Relaxed structures: Fm-3m SrF2(110) on Pbam PbZrO3(001)

3 cells of SrF2(110) on 1 of PbZrO3(001), with [001] along [100]; the film is strained by +1.8% and −3.6% in the plane and +1.0% along its normal. The learned potential PET-MAD placed the film on the substrate, for up to three pairs of terminations. DFT then relaxed up to 6 Å on each side of the interface, with the rest of the substrate held and the rest of the film rigid, and the same atoms of each slab alone.

The interface (54 F, 72 O, 24 Pb, 27 Sr and 24 Zr atoms), relaxed in r2SCAN+rVV10:
201
Lattice="5.8805 0 0 0 11.8044 0 0 0 56" pbc="T T F"
Pb 0.816 1.592 7.051
Pb 3.758 4.315 7.051
Pb 1.85 7.668 7.394
O 4.185 7.847 7.355
O 1.24 9.854 7.354
Pb 4.792 10.034 7.388
O 4.606 2.264 7.518
O 1.671 3.641 7.517
O 0.28 0.316 8.944
O 3.228 5.578 8.95
O 0.258 6.092 9.186
O 3.192 11.617 9.182
Zr 4.489 7.271 9.321
Zr 1.544 10.436 9.32
Zr 4.364 1.495 9.455
Zr 1.427 4.406 9.454
O 2.529 8.52 9.46
O 5.467 9.186 9.459
O 2.973 2.888 9.961
O 0.034 3.013 9.959
Pb 1.242 1.542 11.442
Pb 4.179 4.365 11.442
O 4.12 7.146 11.384
O 1.182 10.557 11.383
O 4.71 1.018 11.464
O 1.774 4.884 11.465
Pb 1.685 7.46 11.452
Pb 4.629 10.252 11.455
O 0.182 2.816 13.226
O 3.122 3.086 13.226
O 2.759 8.718 13.226
O 5.699 8.989 13.226
Zr 4.36 1.469 13.491
Zr 1.42 4.433 13.491
Zr 4.46 7.371 13.491
Zr 1.52 10.335 13.491
O 2.94 0 13.672
O 0 5.902 13.672
O 0 0 13.879
O 2.94 5.902 13.879
Pb 1.189 1.45 15.536
O 4.562 1.858 15.536
O 1.622 4.045 15.536
Pb 4.129 4.452 15.536
Pb 1.752 7.352 15.536
O 4.259 7.76 15.536
O 1.319 9.947 15.536
Pb 4.692 10.354 15.536
O 0 0 17.194
O 2.94 5.902 17.194
O 2.94 0 17.401
O 0 5.902 17.401
Zr 4.36 1.469 17.582
Zr 1.42 4.433 17.582
Zr 4.46 7.371 17.582
Zr 1.52 10.335 17.582
O 0.182 2.816 17.847
O 3.122 3.086 17.847
O 2.759 8.718 17.847
O 5.699 8.989 17.847
O 4.705 1.11 19.633
Pb 1.231 1.52 19.633
Pb 4.172 4.382 19.633
O 1.764 4.792 19.633
O 4.116 7.013 19.633
Pb 1.709 7.422 19.633
Pb 4.649 10.284 19.633
O 1.176 10.694 19.633
O 0.182 2.816 21.419
O 3.122 3.086 21.419
O 2.759 8.718 21.419
O 5.699 8.989 21.419
Zr 4.36 1.469 21.684
Zr 1.42 4.433 21.684
Zr 4.46 7.371 21.684
Zr 1.52 10.335 21.684
O 2.94 0 21.864
O 0 5.902 21.864
O 0 0 22.072
O 2.94 5.902 22.072
Pb 1.189 1.45 23.729
O 4.562 1.858 23.729
O 1.622 4.045 23.729
Pb 4.129 4.452 23.729
Pb 1.752 7.352 23.729
O 4.259 7.76 23.729
O 1.319 9.947 23.729
Pb 4.692 10.354 23.729
O 0 0 25.387
O 2.94 5.902 25.387
O 2.946 0.029 25.554
O 0.001 5.853 25.59
Zr 4.374 1.478 25.765
Zr 1.451 4.421 25.765
Zr 4.484 7.36 25.762
Zr 1.514 10.357 25.775
O 0.234 2.782 26.05
O 3.184 3.129 26.001
O 2.856 8.794 26.11
O 5.788 8.919 26.09
O 4.203 6.867 27.776
O 1.313 10.826 27.793
O 4.598 1.27 27.88
Pb 1.288 1.633 27.917
Pb 4.208 4.339 27.941
O 1.772 4.561 27.9
Pb 1.646 7.484 27.861
Pb 4.439 10.235 27.864
O 5.865 8.818 29.265
O 2.93 8.875 29.329
O 0.149 2.843 29.737
Zr 4.471 7.351 29.708
Zr 1.37 10.362 29.738
Zr 4.453 1.401 29.873
Zr 1.426 4.504 29.892
O 5.872 5.914 29.928
O 3.071 3 30.082
O 2.878 11.762 30.087
O 2.893 6.042 30.175
O 5.685 11.561 30.162
F 4.428 8.283 31.809
F 1.582 9.401 31.828
F 4.662 1.257 32.145
F 1.299 4.664 32.158
Sr 3.514 10.814 32.212
Sr 2.644 6.804 32.443
Sr 2.95 2.899 32.601
F 4.072 4.968 32.828
F 1.98 0.769 32.883
Sr 0.175 0.92 34.426
F 4.518 10.777 34.389
Sr 5.769 4.876 34.455
F 1.358 6.841 34.454
F 4.262 7.037 34.479
Sr 0.016 8.82 34.534
F 4.452 2.803 34.563
F 1.472 3.017 34.554
F 1.555 10.61 34.573
F 1.493 0.946 36.541
F 4.492 0.906 36.539
F 1.448 4.909 36.548
F 4.438 4.903 36.532
F 4.474 8.842 36.547
Sr 2.975 10.789 36.533
Sr 2.969 2.907 36.558
Sr 2.944 6.85 36.558
F 1.453 8.773 36.565
Sr 0.024 0.949 38.606
F 1.524 2.917 38.605
F 4.404 2.916 38.606
Sr 0.024 4.884 38.606
F 1.524 6.852 38.605
F 4.404 6.851 38.606
Sr 0.024 8.819 38.606
F 1.524 10.787 38.605
F 4.404 10.785 38.606
F 1.464 0.948 40.668
F 4.464 0.95 40.667
Sr 2.964 2.917 40.668
F 1.464 4.883 40.668
F 4.464 4.885 40.667
Sr 2.964 6.851 40.668
F 1.464 8.818 40.668
F 4.464 8.819 40.667
Sr 2.964 10.786 40.668
Sr 0.024 0.949 42.73
F 1.524 2.917 42.729
F 4.404 2.916 42.729
Sr 0.024 4.884 42.73
F 1.524 6.852 42.729
F 4.404 6.851 42.729
Sr 0.024 8.819 42.73
F 1.524 10.787 42.729
F 4.404 10.785 42.729
F 1.464 0.948 44.804
F 4.469 0.948 44.803
Sr 2.965 2.917 44.768
F 1.464 4.883 44.804
F 4.469 4.883 44.803
Sr 2.965 6.852 44.768
F 1.464 8.818 44.804
F 4.469 8.818 44.803
Sr 2.965 10.787 44.768
F 1.518 2.914 46.822
F 4.408 2.914 46.821
F 1.518 6.849 46.822
F 4.408 6.849 46.821
F 1.518 10.784 46.822
F 4.408 10.784 46.821
Sr 0.024 0.947 46.918
Sr 0.024 4.881 46.918
Sr 0.024 8.816 46.918
Sr 2.965 2.912 48.752
Sr 2.965 6.847 48.752
Sr 2.965 10.782 48.752
F 1.565 0.944 48.903
F 4.367 0.945 48.9
F 1.565 4.879 48.903
F 4.367 4.88 48.9
F 1.565 8.814 48.903
F 4.367 8.815 48.9

The strained slab of Fm-3m SrF2(110) alone (54 F and 27 Sr atoms), relaxed in r2SCAN+rVV10:
81
Lattice="5.8805 0 0 0 11.8044 0 0 0 30.24" pbc="T T F"
F 1.57 0.972 6.885
F 4.37 0.973 6.884
F 1.57 4.907 6.886
F 4.37 4.907 6.887
F 1.569 8.841 6.885
F 4.372 8.842 6.885
Sr 2.97 2.94 7.038
Sr 2.971 6.875 7.038
Sr 2.97 10.809 7.038
Sr 0.029 0.974 8.863
Sr 0.029 4.908 8.866
Sr 0.029 8.843 8.865
F 1.524 2.94 8.964
F 4.416 2.94 8.964
F 1.523 6.876 8.964
F 4.416 6.875 8.964
F 1.524 10.81 8.964
F 4.416 10.81 8.964
F 1.466 0.975 10.986
F 4.47 0.974 10.988
Sr 2.969 2.942 11.02
F 1.466 4.909 10.986
F 4.47 4.91 10.987
Sr 2.968 6.878 11.02
F 1.467 8.844 10.987
F 4.47 8.844 10.987
Sr 2.969 10.812 11.02
Sr 0.028 0.976 13.059
F 1.527 2.944 13.058
F 4.407 2.942 13.058
Sr 0.028 4.911 13.059
F 1.527 6.879 13.058
F 4.407 6.877 13.058
Sr 0.028 8.845 13.059
F 1.527 10.813 13.058
F 4.407 10.812 13.058
F 1.467 0.975 15.12
F 4.468 0.976 15.12
Sr 2.968 2.943 15.12
F 1.467 4.91 15.12
F 4.468 4.911 15.12
Sr 2.968 6.878 15.12
F 1.467 8.844 15.12
F 4.468 8.846 15.12
Sr 2.968 10.813 15.12
Sr 0.028 0.976 17.182
F 1.527 2.944 17.182
F 4.407 2.942 17.182
Sr 0.028 4.911 17.182
F 1.527 6.879 17.182
F 4.407 6.877 17.182
Sr 0.028 8.845 17.182
F 1.527 10.813 17.182
F 4.407 10.812 17.182
Sr 2.968 2.944 19.221
Sr 2.968 6.879 19.221
Sr 2.968 10.813 19.221
F 1.468 0.975 19.257
F 4.473 0.975 19.256
F 1.468 4.909 19.257
F 4.473 4.909 19.256
F 1.468 8.844 19.257
F 4.473 8.844 19.256
F 1.522 2.941 21.275
F 4.411 2.941 21.273
F 1.522 6.875 21.275
F 4.411 6.875 21.273
F 1.522 10.81 21.275
F 4.411 10.81 21.273
Sr 0.027 0.973 21.371
Sr 0.027 4.908 21.371
Sr 0.027 8.843 21.371
Sr 2.968 2.939 23.204
Sr 2.968 6.874 23.204
Sr 2.968 10.808 23.204
F 1.568 0.971 23.356
F 4.37 0.972 23.353
F 1.568 4.906 23.356
F 4.37 4.907 23.353
F 1.568 8.841 23.356
F 4.37 8.841 23.353

The interface (54 F, 72 O, 24 Pb, 27 Sr and 24 Zr atoms), relaxed in r2SCAN+rVV10:
201
Lattice="5.8805 0 0 0 11.8044 0 0 0 56" pbc="T T F"
Pb 1.123 1.361 7.148
Pb 4.069 4.543 7.156
Pb 1.805 7.257 7.163
Pb 4.75 10.448 7.162
O 4.814 0.945 7.286
O 1.878 4.953 7.287
O 3.997 6.843 7.289
O 1.06 10.867 7.288
O 0.334 2.697 8.968
O 3.272 3.201 8.966
O 2.614 8.608 8.968
O 5.556 9.095 8.963
Zr 4.384 1.483 9.253
Zr 1.443 4.419 9.254
O 5.875 5.896 9.321
Zr 4.435 7.383 9.252
Zr 1.496 10.324 9.253
O 2.944 11.802 9.324
O 2.935 5.903 9.791
O 5.878 11.8 9.793
Pb 1.174 1.439 11.328
O 4.551 1.85 11.316
O 1.608 4.05 11.316
Pb 4.113 4.468 11.328
Pb 1.763 7.347 11.33
O 4.275 7.749 11.315
O 1.337 9.956 11.316
Pb 4.701 10.369 11.33
O 0 0 12.98
O 2.94 5.902 12.98
O 2.94 0 13.187
O 0 5.902 13.187
Zr 4.36 1.469 13.367
Zr 1.42 4.433 13.367
Zr 4.46 7.371 13.367
Zr 1.52 10.335 13.367
O 0.182 2.816 13.632
O 3.122 3.086 13.632
O 2.759 8.718 13.632
O 5.699 8.989 13.632
O 4.705 1.11 15.418
Pb 1.231 1.52 15.418
Pb 4.172 4.382 15.418
O 1.764 4.792 15.418
O 4.116 7.013 15.418
Pb 1.709 7.422 15.418
Pb 4.649 10.284 15.418
O 1.176 10.694 15.418
O 0.182 2.816 17.204
O 3.122 3.086 17.204
O 2.759 8.718 17.204
O 5.699 8.989 17.204
Zr 4.36 1.469 17.47
Zr 1.42 4.433 17.47
Zr 4.46 7.371 17.47
Zr 1.52 10.335 17.47
O 2.94 0 17.65
O 0 5.902 17.65
O 0 0 17.857
O 2.94 5.902 17.857
Pb 1.189 1.45 19.515
O 4.562 1.858 19.515
O 1.622 4.045 19.515
Pb 4.129 4.452 19.515
Pb 1.752 7.352 19.515
O 4.259 7.76 19.515
O 1.319 9.947 19.515
Pb 4.692 10.354 19.515
O 0 0 21.173
O 2.94 5.902 21.173
O 2.94 0 21.38
O 0 5.902 21.38
Zr 4.36 1.469 21.56
Zr 1.42 4.433 21.56
Zr 4.46 7.371 21.56
Zr 1.52 10.335 21.56
O 0.182 2.816 21.825
O 3.122 3.086 21.825
O 2.759 8.718 21.825
O 5.699 8.989 21.825
O 4.705 1.11 23.611
Pb 1.231 1.52 23.611
Pb 4.172 4.382 23.611
O 1.764 4.792 23.611
O 4.116 7.013 23.611
Pb 1.709 7.422 23.611
Pb 4.649 10.284 23.611
O 1.176 10.694 23.611
O 3.091 3.041 25.338
O 0.129 2.84 25.394
O 2.749 8.716 25.372
O 5.713 9.001 25.427
Zr 1.424 4.41 25.644
Zr 4.461 7.388 25.644
Zr 4.38 1.476 25.657
Zr 1.521 10.354 25.663
O 3.013 11.738 25.74
O 0.018 5.918 25.865
O 0.023 0.011 26.128
O 2.952 5.894 26.078
O 1.628 3.978 27.662
Pb 4.177 4.494 27.737
Pb 1.699 7.316 27.677
O 4.271 7.828 27.67
Pb 4.588 10.537 27.74
O 4.229 1.595 27.774
O 1.58 10.114 27.776
Pb 1.351 1.374 28.002
O 5.826 5.846 29.209
O 2.917 5.905 29.222
O 5.853 11.761 29.509
Zr 1.368 4.446 29.595
Zr 4.505 7.394 29.595
O 0.105 2.859 29.744
Zr 4.388 1.557 29.761
Zr 1.479 10.201 29.764
O 0.041 8.768 29.906
O 2.892 0.039 30.027
O 3.04 3.13 30.031
O 2.924 8.713 30.077
F 1.442 5.326 31.712
F 4.365 6.401 31.779
F 4.608 1.773 32.045
F 1.3 10.092 32.081
Sr 3.291 3.933 32.287
Sr 2.651 7.976 32.331
Sr 2.931 0.046 32.511
F 1.83 2.12 32.722
F 4.079 9.804 32.73
F 4.535 3.978 34.339
Sr 0.137 2.028 34.351
F 1.634 4.176 34.391
Sr 0.003 5.949 34.382
F 4.279 7.751 34.397
F 1.365 7.916 34.351
Sr 5.77 9.884 34.356
F 4.436 0.16 34.471
F 1.459 11.757 34.478
F 1.478 2.042 36.434
F 4.469 5.93 36.441
F 1.434 5.981 36.446
F 4.426 9.873 36.438
Sr 2.954 0.057 36.468
F 4.47 2.058 36.454
Sr 2.966 3.996 36.45
Sr 2.936 7.917 36.456
F 1.438 9.858 36.454
F 1.512 0.057 38.507
F 4.393 0.056 38.507
Sr 0.013 2.024 38.507
F 1.512 3.992 38.507
F 4.393 3.99 38.507
Sr 0.013 5.959 38.507
F 1.512 7.927 38.507
F 4.393 7.925 38.507
Sr 0.013 9.894 38.507
Sr 2.953 0.057 40.569
F 1.452 2.023 40.569
F 4.453 2.025 40.569
Sr 2.953 3.992 40.569
F 1.452 5.958 40.569
F 4.453 5.96 40.569
Sr 2.953 7.926 40.569
F 1.452 9.893 40.569
F 4.453 9.894 40.569
F 1.512 0.057 42.631
F 4.393 0.056 42.631
Sr 0.013 2.024 42.631
F 1.512 3.992 42.631
F 4.393 3.99 42.631
Sr 0.013 5.959 42.631
F 1.512 7.927 42.631
F 4.393 7.925 42.631
Sr 0.013 9.894 42.631
Sr 2.954 0.058 44.669
F 1.453 2.023 44.705
F 4.458 2.023 44.705
Sr 2.954 3.992 44.669
F 1.453 5.958 44.705
F 4.458 5.958 44.705
Sr 2.954 7.927 44.669
F 1.453 9.893 44.705
F 4.458 9.893 44.705
F 1.507 0.054 46.724
F 4.396 0.054 46.722
F 1.507 3.989 46.724
F 4.396 3.989 46.722
F 1.507 7.924 46.724
F 4.396 7.924 46.722
Sr 0.012 2.022 46.82
Sr 0.012 5.956 46.82
Sr 0.012 9.891 46.82
Sr 2.953 0.052 48.653
Sr 2.953 3.987 48.653
Sr 2.953 7.922 48.653
F 1.553 2.019 48.805
F 4.355 2.02 48.802
F 1.553 5.954 48.805
F 4.355 5.955 48.802
F 1.553 9.889 48.805
F 4.355 9.89 48.802

The interface (54 F, 72 O, 24 Pb, 27 Sr and 24 Zr atoms), relaxed in r2SCAN+rVV10:
201
Lattice="5.8805 0 0 0 11.8044 0 0 0 56" pbc="T T F"
O 5.832 8.959 7.05
O 0.055 2.835 7.062
O 2.994 3.064 7.064
O 2.888 8.742 7.06
O 2.938 0.002 7.337
O 5.872 5.895 7.342
Zr 4.312 1.585 7.364
Zr 1.372 4.317 7.366
Zr 4.505 7.492 7.364
Zr 1.564 10.216 7.367
O 2.937 5.903 7.647
O 0.001 11.802 7.646
Pb 1.255 1.322 9.162
Pb 4.201 4.589 9.159
Pb 1.68 7.224 9.171
Pb 4.617 10.495 9.178
O 4.401 1.775 9.303
O 1.453 4.12 9.304
O 4.426 7.681 9.304
O 1.484 10.019 9.306
O 0.002 0 10.901
O 2.937 5.905 10.898
O 5.878 5.901 11.24
O 2.945 11.802 11.237
Zr 4.368 1.481 11.38
Zr 1.427 4.426 11.379
Zr 4.452 7.381 11.379
Zr 1.513 10.328 11.38
O 0.182 2.816 11.637
O 3.122 3.086 11.637
O 2.759 8.718 11.637
O 5.699 8.989 11.637
O 4.705 1.11 13.423
Pb 1.231 1.52 13.423
Pb 4.172 4.382 13.423
O 1.764 4.792 13.423
O 4.116 7.013 13.423
Pb 1.709 7.422 13.423
Pb 4.649 10.284 13.423
O 1.176 10.694 13.423
O 0.182 2.816 15.209
O 3.122 3.086 15.209
O 2.759 8.718 15.209
O 5.699 8.989 15.209
Zr 4.36 1.469 15.474
Zr 1.42 4.433 15.474
Zr 4.46 7.371 15.474
Zr 1.52 10.335 15.474
O 2.94 0 15.654
O 0 5.902 15.654
O 0 0 15.861
O 2.94 5.902 15.861
Pb 1.189 1.45 17.519
O 4.562 1.858 17.519
O 1.622 4.045 17.519
Pb 4.129 4.452 17.519
Pb 1.752 7.352 17.519
O 4.259 7.76 17.519
O 1.319 9.947 17.519
Pb 4.692 10.354 17.519
O 0 0 19.177
O 2.94 5.902 19.177
O 2.94 0 19.384
O 0 5.902 19.384
Zr 4.36 1.469 19.564
Zr 1.42 4.433 19.564
Zr 4.46 7.371 19.564
Zr 1.52 10.335 19.564
O 0.182 2.816 19.83
O 3.122 3.086 19.83
O 2.759 8.718 19.83
O 5.699 8.989 19.83
O 4.705 1.11 21.616
Pb 1.231 1.52 21.616
Pb 4.172 4.382 21.616
O 1.764 4.792 21.616
O 4.116 7.013 21.616
Pb 1.709 7.422 21.616
Pb 4.649 10.284 21.616
O 1.176 10.694 21.616
O 0.182 2.816 23.401
O 3.122 3.086 23.401
O 2.759 8.718 23.401
O 5.699 8.989 23.401
Zr 4.36 1.469 23.667
Zr 1.42 4.433 23.667
Zr 4.46 7.371 23.667
Zr 1.52 10.335 23.667
O 2.94 0 23.847
O 0 5.902 23.847
O 0 0 24.054
O 2.94 5.902 24.054
Pb 1.139 1.479 25.709
O 4.545 1.778 25.729
O 1.628 4.06 25.693
Pb 4.102 4.431 25.687
Pb 1.757 7.323 25.698
O 4.232 7.786 25.716
O 1.353 9.97 25.731
Pb 4.689 10.364 25.69
O 2.997 5.86 27.258
O 0.064 0.033 27.369
O 0.01 5.963 27.574
Zr 4.431 1.542 27.831
Zr 1.375 4.43 27.763
Zr 4.419 7.336 27.773
Zr 1.472 10.285 27.788
O 0.145 2.849 27.947
O 3.138 11.582 27.863
O 3.092 3.076 28.005
O 5.515 9.106 27.956
O 2.608 8.574 28.132
Pb 4.487 10.486 29.487
Pb 3.967 4.47 29.738
O 1.831 5.032 29.663
O 4.107 6.833 29.833
O 0.987 10.726 29.763
O 4.825 1.122 29.85
Pb 1.874 7.335 30.012
Pb 1.175 1.056 30.148
F 3.229 4.375 32.341
F 0.295 0.436 32.419
F 3.204 8.343 32.44
F 3.217 0.368 32.53
Sr 4.615 2.346 32.484
F 0.127 4.34 32.486
Sr 4.697 6.396 32.48
F 0.225 8.339 32.537
Sr 4.69 10.261 32.72
Sr 1.702 4.367 34.381
Sr 1.744 0.446 34.512
F 0.205 2.361 34.483
F 3.213 2.418 34.487
F 0.238 6.344 34.51
F 3.232 6.328 34.466
Sr 1.738 8.29 34.485
F 0.266 10.296 34.602
F 3.224 10.257 34.608
F 0.294 4.362 36.534
F 3.154 4.372 36.537
F 0.284 0.448 36.581
F 3.178 0.448 36.57
Sr 4.667 2.42 36.564
Sr 4.667 6.321 36.559
F 0.284 8.296 36.568
F 3.176 8.287 36.572
Sr 4.673 10.268 36.627
Sr 1.727 0.436 38.625
F 0.226 2.402 38.624
F 3.227 2.404 38.624
Sr 1.727 4.371 38.625
F 0.226 6.337 38.624
F 3.227 6.339 38.624
Sr 1.727 8.305 38.625
F 0.226 10.272 38.624
F 3.227 10.273 38.624
F 0.286 0.436 40.686
F 3.167 0.435 40.686
Sr 4.667 2.403 40.686
F 0.286 4.371 40.686
F 3.167 4.37 40.686
Sr 4.667 6.338 40.686
F 0.286 8.306 40.686
F 3.167 8.304 40.686
Sr 4.667 10.273 40.686
Sr 1.727 0.436 42.748
F 0.226 2.402 42.748
F 3.227 2.404 42.748
Sr 1.727 4.371 42.748
F 0.226 6.337 42.748
F 3.227 6.339 42.748
Sr 1.727 8.305 42.748
F 0.226 10.272 42.748
F 3.227 10.273 42.748
F 0.292 0.435 44.822
F 3.167 0.435 44.822
Sr 4.668 2.404 44.787
F 0.292 4.369 44.822
F 3.167 4.37 44.822
Sr 4.668 6.339 44.787
F 0.292 8.304 44.822
F 3.167 8.304 44.822
Sr 4.668 10.274 44.787
F 0.23 2.401 46.839
F 3.221 2.401 46.841
F 0.23 6.335 46.839
F 3.221 6.335 46.841
F 0.23 10.27 46.839
F 3.221 10.27 46.841
Sr 1.726 0.433 46.937
Sr 1.726 4.368 46.937
Sr 1.726 8.303 46.937
Sr 4.668 2.399 48.77
Sr 4.668 6.334 48.77
Sr 4.668 10.268 48.77
F 0.189 0.432 48.919
F 3.268 0.431 48.922
F 0.189 4.367 48.919
F 3.268 4.366 48.922
F 0.189 8.301 48.919
F 3.268 8.3 48.922
